Relaxed point defects in Cu2Al2Se3S (C2)

Each is one defect in a periodic cell, named by the atoms that it adds and removes. Nearby atoms may have rearranged, and its site needn't be the most stable one. Unless it was free, the lattice is the bulk crystal's, which may come from another functional.

As in place of one Se atom (Al12AsCu12S6Se17, atomic moments summing to 0.7 μB), loosely relaxed in HSE06:
48
Lattice="3.6279 -8.2782 4.936 3.6279 8.2782 4.936 -4.9292 0 9.8682" pbc="T T T"
Se 1.206 -1.469 3.664
Se 1.231 4.034 3.709
Cu -0.658 -0.007 4.231
As 3.627 -4.216 4.934
Se 3.625 1.257 4.934
Se 3.625 6.785 4.933
Cu 1.884 -2.747 5.635
Cu 1.84 2.752 5.677
Se -0.046 1.296 6.196
Al 4.18 -5.628 6.805
Al 4.188 -0.106 6.808
Al 4.176 5.39 6.789
S 2.397 -6.923 7.415
S 2.397 -1.367 7.418
S 2.375 4.145 7.42
Al 0.622 -5.655 8.004
Al 0.595 -0.111 8.007
Al 0.571 5.4 8.005
Se -1.249 -1.482 8.62
Se 4.831 1.283 8.623
Se -1.325 4.048 8.629
Cu 2.978 -2.785 9.136
Cu -3.115 -0.006 9.142
Cu 2.972 2.753 9.148
Se 1.161 -4.264 9.869
Se 1.161 1.276 9.867
Se 1.161 6.775 9.868
Cu -0.651 -2.786 10.601
Cu 5.442 -0.008 10.593
Cu -0.647 2.751 10.585
Se 3.571 -1.48 11.116
Se -2.511 1.285 11.113
Se 3.645 4.047 11.108
Al 1.698 -5.655 11.733
Al 1.728 -0.108 11.727
Al 1.749 5.399 11.73
S -0.077 -6.922 12.323
S -0.071 -1.365 12.316
S -0.053 4.144 12.314
Al -1.863 -5.628 12.932
Al -1.866 -0.106 12.926
Al -1.855 5.39 12.944
Se 2.368 1.295 13.541
Cu 0.434 -2.747 14.099
Cu 0.484 2.755 14.058
Cu 2.986 -0.008 15.505
Se 1.091 4.035 16.027
Se 1.119 -1.467 16.071

As in place of one Se atom (Al12AsCu12S6Se17, charge +1), loosely relaxed in HSE06:
48
Lattice="3.6279 -8.2782 4.936 3.6279 8.2782 4.936 -4.9292 0 9.8682" pbc="T T T"
Se 1.22 -1.454 3.679
Se 1.247 4.053 3.73
Cu -0.646 0.008 4.258
As 3.635 -4.205 4.95
Se 3.634 1.279 4.95
Se 3.632 6.784 4.948
Cu 1.903 -2.704 5.637
Cu 1.853 2.766 5.697
Se 0.088 -4.232 6.166
Se -0.035 1.313 6.216
Al 4.196 -0.073 6.827
Al 4.162 5.39 6.807
Al 4.203 -5.626 6.854
S 2.417 -6.935 7.414
S 2.411 -1.356 7.433
S 2.351 4.157 7.45
Al 0.65 -5.661 8.024
Al 0.597 -0.098 8.026
Al 0.549 5.421 8.027
Se -1.233 -1.481 8.647
Se 4.823 1.301 8.665
Cu 2.977 -2.789 9.143
Cu -3.105 -0.021 9.166
Cu 2.964 2.77 9.177
Se 1.169 -4.259 9.885
Se 1.168 1.294 9.882
Se 1.169 6.801 9.884
Cu -0.634 -2.791 10.622
Cu 5.444 -0.023 10.599
Cu -0.625 2.769 10.586
Se 3.569 -1.479 11.12
Se -2.492 1.308 11.098
Al 1.684 -5.663 11.744
Al 1.74 -0.094 11.738
Al 1.786 5.419 11.738
S -0.074 -1.349 12.329
S -0.016 4.156 12.314
S -0.086 -6.933 12.356
Al -1.878 -5.628 12.916
Al -1.86 -0.066 12.936
Al -1.827 5.392 12.953
Se 2.247 -4.229 13.599
Se 2.374 1.314 13.551
Cu 0.423 -2.707 14.115
Cu 0.489 2.77 14.069
Cu 2.985 0.008 15.512
Se 1.091 4.053 16.037
Se 1.119 -1.453 16.083
